Relaxed structures from a DFT study of MoCl5 adsorbed on amorphous Al2O3 with 7.2 OH per nm²

They can include metastable forms and reference structures, such as a clean host or a free molecule. Learned potentials proposed many of the starting structures, and made any amorphous part.

A slab (Al36Cl5H14MoO61, net moment 1 μB), relaxed in r2SCAN+rVV10 with the first 52 atoms held:
117
Lattice="10.3634 0 0 -0.0736 10.699 0 0 0 33" pbc="T T F"
H 0.559 4.656 5
H 9.607 0.713 5.199
H 5.632 10.403 5.731
O 0.467 5.129 5.829
O 9.748 10.666 5.761
H 9.216 6.821 6.071
O 5.081 10.394 6.52
H 5.85 3.325 6.611
H 1.074 0.032 6.696
O 8.667 6.339 6.703
O 9.895 2.857 6.856
O 7.309 9.059 6.923
O 7.394 1.112 7.008
O 5.21 2.731 7.013
O 2.407 3.369 7.13
Al 9.449 4.684 7.081
Al 1.776 5.05 7.104
O 2.843 6.349 7.106
Al 8.641 10.293 7.097
O 1.708 0.529 7.281
Al 1.059 2.227 7.485
Al 5.694 1.061 7.626
O 7.882 4.029 7.639
O 9.609 8.793 7.656
Al 5.698 9.097 7.78
Al 8.473 2.212 7.85
Al 8.071 7.673 7.858
O 3.776 9.044 8.201
Al 3.864 3.176 8.336
O 0.419 4.942 8.326
O 9.387 0.712 8.424
Al 3.141 7.388 8.432
O 4.031 1.361 8.509
O 6.329 7.542 8.528
Al 2.936 10.63 8.5
O 5.972 10.427 8.972
Al 6.879 4.149 9.114
O 0.801 2.328 9.245
O 5.134 4.168 9.174
Al 10.305 8.272 9.16
O 1.593 7.613 9.329
O 9.011 7.104 9.36
O 7.605 2.534 9.503
O 2.728 4.054 9.619
Al 0.226 0.58 9.739
O 4.096 6.629 9.674
Al 0.954 4.024 9.782
O 1.936 10.629 9.955
O 7.274 5.504 10.122
Al 5.875 6.843 10.183
O 9.971 9.604 10.252
Al 4.009 4.947 10.604
Al 5.883 10.114 10.639
Al 8.889 5.929 10.702
O 10.063 4.552 10.955
Al 8.012 1.817 11.093
Al 1.996 7.269 11.079
O 9.742 1.323 11.218
O 6.377 8.45 11.197
O 4.386 10.534 11.499
O 6.876 0.553 11.575
O 2.491 5.66 11.58
O 5.235 5.975 11.619
O 0.29 7.434 11.677
Al 2.55 10.417 11.679
O 4.511 3.572 11.776
Al 10.098 9.13 11.894
O 2.737 8.547 12.053
O 7.621 3.122 12.177
O 2.316 1.428 12.334
O 8.624 5.929 12.51
O 0.88 10.229 12.535
Al 0.389 1.207 12.734
Al 6.009 3.336 12.789
Al 9.69 4.369 12.82
Al 3.497 2.59 12.85
Al 7.079 8.514 12.882
Al 5.383 0.24 13.02
O 8.83 8.608 12.952
O 0.321 2.924 13.332
Al 2.28 5.362 13.324
Al 5.144 6.146 13.321
O 5.074 1.903 13.493
O 0.561 5.524 13.542
Al 9.973 7.052 13.464
H 1.252 3.253 13.663
O 2.648 3.756 13.815
O 6.496 7.152 13.808
O 6.642 10.001 13.786
O 9.378 0.948 13.94
O 6.053 4.723 13.917
O 3.508 6.599 13.889
Al 2.851 8.354 13.888
O 3.939 9.9 13.923
Al 7.654 5.637 14.1
O 1.028 8.051 14.218
O 8.656 4.139 14.336
Al 8.042 10.659 14.702
Al 9.132 2.521 14.901
O 8.869 6.752 14.934
H 4.035 10.146 14.862
H 0.827 8.258 15.145
H 8.585 7.601 15.345
O 7.596 1.559 15.408
O 3.088 8.377 15.784
O 8.481 9.378 15.771
Cl 1.694 0.191 15.852
H 6.996 1.722 16.138
H 3.487 7.554 16.092
O 10.091 2.526 16.319
H 9.12 9.507 16.477
H 0.3 3.254 16.552
Cl 4.763 0.01 16.947
Mo 2.664 9.573 17.441
Cl 0.687 8.323 17.641
Cl 3.865 7.903 18.502
Cl 2.303 0.122 19.234

A slab (Al36Cl5H14MoO61, net moment 1 μB), relaxed in r2SCAN+rVV10 with the first 52 atoms held:
117
Lattice="10.3634 0 0 -0.0736 10.699 0 0 0 33" pbc="T T F"
H 0.559 4.656 5
H 9.607 0.713 5.199
H 5.632 10.403 5.731
O 0.467 5.129 5.829
O 9.748 10.666 5.761
H 9.216 6.821 6.071
O 5.081 10.394 6.52
H 5.85 3.325 6.611
H 1.074 0.032 6.696
O 8.667 6.339 6.703
O 9.895 2.857 6.856
O 7.309 9.059 6.923
O 7.394 1.112 7.008
O 5.21 2.731 7.013
O 2.407 3.369 7.13
Al 9.449 4.684 7.081
Al 1.776 5.05 7.104
O 2.843 6.349 7.106
Al 8.641 10.293 7.097
O 1.708 0.529 7.281
Al 1.059 2.227 7.485
Al 5.694 1.061 7.626
O 7.882 4.029 7.639
O 9.609 8.793 7.656
Al 5.698 9.097 7.78
Al 8.473 2.212 7.85
Al 8.071 7.673 7.858
O 3.776 9.044 8.201
Al 3.864 3.176 8.336
O 0.419 4.942 8.326
O 9.387 0.712 8.424
Al 3.141 7.388 8.432
O 4.031 1.361 8.509
O 6.329 7.542 8.528
Al 2.936 10.63 8.5
O 5.972 10.427 8.972
Al 6.879 4.149 9.114
O 0.801 2.328 9.245
O 5.134 4.168 9.174
Al 10.305 8.272 9.16
O 1.593 7.613 9.329
O 9.011 7.104 9.36
O 7.605 2.534 9.503
O 2.728 4.054 9.619
Al 0.226 0.58 9.739
O 4.096 6.629 9.674
Al 0.954 4.024 9.782
O 1.936 10.629 9.955
O 7.274 5.504 10.122
Al 5.875 6.843 10.183
O 9.971 9.604 10.252
Al 4.009 4.947 10.604
Al 5.912 10.129 10.645
Al 8.887 5.947 10.697
O 10.017 4.561 10.906
Al 8.044 1.824 11.078
Al 1.99 7.261 11.075
O 9.746 1.292 11.24
O 6.389 8.448 11.192
O 4.407 10.521 11.501
O 6.901 0.586 11.565
O 2.463 5.626 11.566
O 5.226 5.97 11.621
O 4.542 3.552 11.749
O 0.269 7.403 11.661
Al 2.564 10.382 11.693
Al 10.113 9.114 11.898
O 2.729 8.524 12.061
O 7.707 3.172 12.162
O 2.347 1.414 12.299
O 8.587 5.914 12.52
O 0.877 10.227 12.556
Al 9.551 4.296 12.748
Al 0.424 1.211 12.755
Al 3.559 2.521 12.782
Al 6.06 3.332 12.772
Al 7.08 8.491 12.875
O 0.406 2.992 12.997
O 8.829 8.607 12.955
Al 5.351 0.206 13.056
Al 2.223 5.409 13.297
Al 5.123 6.138 13.326
O 5.111 1.901 13.474
O 0.513 5.46 13.528
Al 9.955 7.009 13.465
H 0.918 3.237 13.785
O 2.872 3.823 13.847
O 6.482 7.14 13.811
O 6.656 9.992 13.753
O 6.042 4.707 13.91
O 3.48 6.562 13.859
O 3.894 9.972 13.898
Al 2.855 8.334 13.954
O 9.472 1.08 14.082
Al 7.63 5.634 14.124
O 0.989 8.006 14.172
O 8.615 4.106 14.374
Al 8.13 0.009 14.63
H 3.082 3.763 14.815
O 8.85 6.738 14.946
H 3.811 10.149 14.854
Al 9.042 2.554 15.135
H 0.84 8.335 15.07
O 7.409 1.605 15.186
H 8.579 7.582 15.362
Cl 2.18 1.124 15.644
O 0.352 3.305 15.627
O 3.044 8.569 15.689
H 6.714 1.73 15.836
O 8.504 9.47 15.752
H 2.97 7.854 16.319
H 8.977 9.725 16.548
Cl 3.322 4.033 16.784
Mo 1.273 2.922 17.082
Cl 9.28 1.849 17.356
Cl 0.575 4.667 18.406
Cl 1.761 1.556 18.843

A slab (Al36Cl5H14MoO61, net moment 1 μB), relaxed in r2SCAN+rVV10 with the first 52 atoms held:
117
Lattice="10.3634 0 0 -0.0736 10.699 0 0 0 33" pbc="T T F"
H 0.559 4.656 5
H 9.607 0.713 5.199
H 5.632 10.403 5.731
O 0.467 5.129 5.829
O 9.748 10.666 5.761
H 9.216 6.821 6.071
O 5.081 10.394 6.52
H 5.85 3.325 6.611
H 1.074 0.032 6.696
O 8.667 6.339 6.703
O 9.895 2.857 6.856
O 7.309 9.059 6.923
O 7.394 1.112 7.008
O 5.21 2.731 7.013
O 2.407 3.369 7.13
Al 9.449 4.684 7.081
Al 1.776 5.05 7.104
O 2.843 6.349 7.106
Al 8.641 10.293 7.097
O 1.708 0.529 7.281
Al 1.059 2.227 7.485
Al 5.694 1.061 7.626
O 7.882 4.029 7.639
O 9.609 8.793 7.656
Al 5.698 9.097 7.78
Al 8.473 2.212 7.85
Al 8.071 7.673 7.858
O 3.776 9.044 8.201
Al 3.864 3.176 8.336
O 0.419 4.942 8.326
O 9.387 0.712 8.424
Al 3.141 7.388 8.432
O 4.031 1.361 8.509
O 6.329 7.542 8.528
Al 2.936 10.63 8.5
O 5.972 10.427 8.972
Al 6.879 4.149 9.114
O 0.801 2.328 9.245
O 5.134 4.168 9.174
Al 10.305 8.272 9.16
O 1.593 7.613 9.329
O 9.011 7.104 9.36
O 7.605 2.534 9.503
O 2.728 4.054 9.619
Al 0.226 0.58 9.739
O 4.096 6.629 9.674
Al 0.954 4.024 9.782
O 1.936 10.629 9.955
O 7.274 5.504 10.122
Al 5.875 6.843 10.183
O 9.971 9.604 10.252
Al 4.009 4.947 10.604
Al 5.884 10.112 10.638
Al 8.888 5.928 10.702
O 10.064 4.554 10.954
Al 8.012 1.817 11.092
Al 1.997 7.269 11.08
O 9.741 1.32 11.222
O 6.379 8.45 11.198
O 4.388 10.533 11.502
O 6.878 0.551 11.575
O 2.496 5.661 11.584
O 5.236 5.976 11.619
O 0.293 7.44 11.678
Al 2.551 10.418 11.677
O 4.516 3.569 11.771
Al 10.101 9.134 11.894
O 2.74 8.549 12.051
O 7.618 3.12 12.172
O 2.321 1.426 12.335
O 8.626 5.934 12.508
O 0.883 10.232 12.536
Al 0.396 1.212 12.735
Al 3.501 2.592 12.848
Al 6.011 3.337 12.788
Al 9.699 4.375 12.821
Al 7.083 8.515 12.882
Al 5.389 0.241 13.018
O 8.834 8.614 12.955
O 0.329 2.93 13.322
Al 2.282 5.362 13.329
Al 5.147 6.147 13.321
O 5.077 1.902 13.495
O 0.565 5.532 13.536
Al 9.976 7.055 13.463
H 1.25 3.256 13.674
O 2.661 3.758 13.812
O 6.498 7.154 13.809
O 6.649 10.005 13.786
O 6.055 4.724 13.917
O 3.512 6.602 13.892
Al 2.857 8.353 13.883
O 3.956 9.884 13.931
O 9.402 0.953 13.964
Al 7.659 5.637 14.099
O 1.035 8.055 14.221
O 8.658 4.141 14.327
Al 8.046 10.669 14.698
Al 9.145 2.538 14.914
O 8.871 6.757 14.931
H 4.073 10.113 14.871
H 0.835 8.254 15.149
H 8.582 7.601 15.342
O 7.594 1.57 15.396
O 3.091 8.362 15.798
O 8.476 9.391 15.777
Cl 1.704 0.174 15.862
H 6.947 1.751 16.081
H 3.462 7.516 16.081
O 10.122 2.746 16.296
H 9.132 9.504 16.47
H 0.15 2.033 16.795
Cl 4.765 10.618 16.96
Mo 2.713 9.547 17.454
Cl 0.684 8.401 17.7
Cl 3.773 7.822 18.547
Cl 2.453 0.194 19.208

A slab (Al36Cl5H14MoO61, net moment 1 μB), relaxed in r2SCAN+rVV10 with the first 52 atoms held:
117
Lattice="10.3634 0 0 -0.0736 10.699 0 0 0 33" pbc="T T F"
H 0.559 4.656 5
H 9.607 0.713 5.199
H 5.632 10.403 5.731
O 0.467 5.129 5.829
O 9.748 10.666 5.761
H 9.216 6.821 6.071
O 5.081 10.394 6.52
H 5.85 3.325 6.611
H 1.074 0.032 6.696
O 8.667 6.339 6.703
O 9.895 2.857 6.856
O 7.309 9.059 6.923
O 7.394 1.112 7.008
O 5.21 2.731 7.013
O 2.407 3.369 7.13
Al 9.449 4.684 7.081
Al 1.776 5.05 7.104
O 2.843 6.349 7.106
Al 8.641 10.293 7.097
O 1.708 0.529 7.281
Al 1.059 2.227 7.485
Al 5.694 1.061 7.626
O 7.882 4.029 7.639
O 9.609 8.793 7.656
Al 5.698 9.097 7.78
Al 8.473 2.212 7.85
Al 8.071 7.673 7.858
O 3.776 9.044 8.201
Al 3.864 3.176 8.336
O 0.419 4.942 8.326
O 9.387 0.712 8.424
Al 3.141 7.388 8.432
O 4.031 1.361 8.509
O 6.329 7.542 8.528
Al 2.936 10.63 8.5
O 5.972 10.427 8.972
Al 6.879 4.149 9.114
O 0.801 2.328 9.245
O 5.134 4.168 9.174
Al 10.305 8.272 9.16
O 1.593 7.613 9.329
O 9.011 7.104 9.36
O 7.605 2.534 9.503
O 2.728 4.054 9.619
Al 0.226 0.58 9.739
O 4.096 6.629 9.674
Al 0.954 4.024 9.782
O 1.936 10.629 9.955
O 7.274 5.504 10.122
Al 5.875 6.843 10.183
O 9.971 9.604 10.252
Al 4.009 4.947 10.604
Al 5.872 10.115 10.636
Al 8.894 5.933 10.707
O 10.071 4.557 10.963
Al 8.005 1.807 11.092
Al 1.993 7.282 11.081
O 9.729 1.312 11.213
O 6.364 8.451 11.193
O 4.377 10.559 11.488
O 6.872 0.541 11.579
O 2.473 5.652 11.561
O 5.237 5.969 11.616
O 0.286 7.437 11.678
Al 2.547 10.401 11.68
O 4.482 3.601 11.814
Al 10.106 9.141 11.901
O 2.748 8.537 12.063
O 7.599 3.087 12.204
O 2.287 1.46 12.267
O 8.63 5.937 12.514
O 0.893 10.245 12.526
Al 0.387 1.228 12.729
Al 3.503 2.538 12.805
Al 6.001 3.348 12.809
Al 9.716 4.38 12.836
Al 7.077 8.522 12.87
Al 5.375 0.232 13.025
O 8.826 8.62 12.953
Al 2.261 5.408 13.294
Al 5.141 6.158 13.319
O 0.164 2.886 13.391
O 5.062 1.907 13.494
Al 9.963 7.07 13.479
O 0.565 5.537 13.563
O 2.603 3.734 13.801
O 6.496 7.159 13.793
O 6.632 9.996 13.791
O 6.037 4.733 13.927
O 3.5 6.555 13.866
Al 2.871 8.344 13.943
O 3.949 9.952 13.885
O 9.409 0.831 13.963
H 1.69 3.355 13.959
Al 7.643 5.66 14.101
O 1.002 8.069 14.196
O 8.627 4.179 14.353
Al 9.144 2.514 14.657
Al 8.025 10.633 14.712
O 8.853 6.774 14.943
H 3.982 10.023 14.858
H 0.846 8.427 15.081
O 7.614 1.607 15.305
Cl 2.009 0.916 15.37
H 8.567 7.617 15.362
O 3.114 8.59 15.679
O 8.405 9.388 15.844
H 6.943 1.907 15.92
H 2.99 7.902 16.331
H 9.034 9.588 16.547
Cl 10.159 2.817 16.671
Cl 3.243 3.292 17.155
Mo 1.887 1.457 17.607
Cl 0.499 10.192 17.84
Cl 3.669 0.325 18.392
O 1.13 2.192 19.1
H 0.268 2.621 19.177
